Relaxed crystal structures

AlO(OH) (Pnma), relaxed in r2SCAN:
{"group": "Pnma", "cell": {"a": 9.417, "b": 2.843, "c": 4.398}, "sites": [["Al", "4c", 0.1443, 0.25, 0.0466], ["O", "4c", 0.3014, 0.25, 0.7901], ["O", "4c", 0.4462, 0.25, 0.3035], ["H", "4c", 0.4114, 0.25, 0.0899]]}
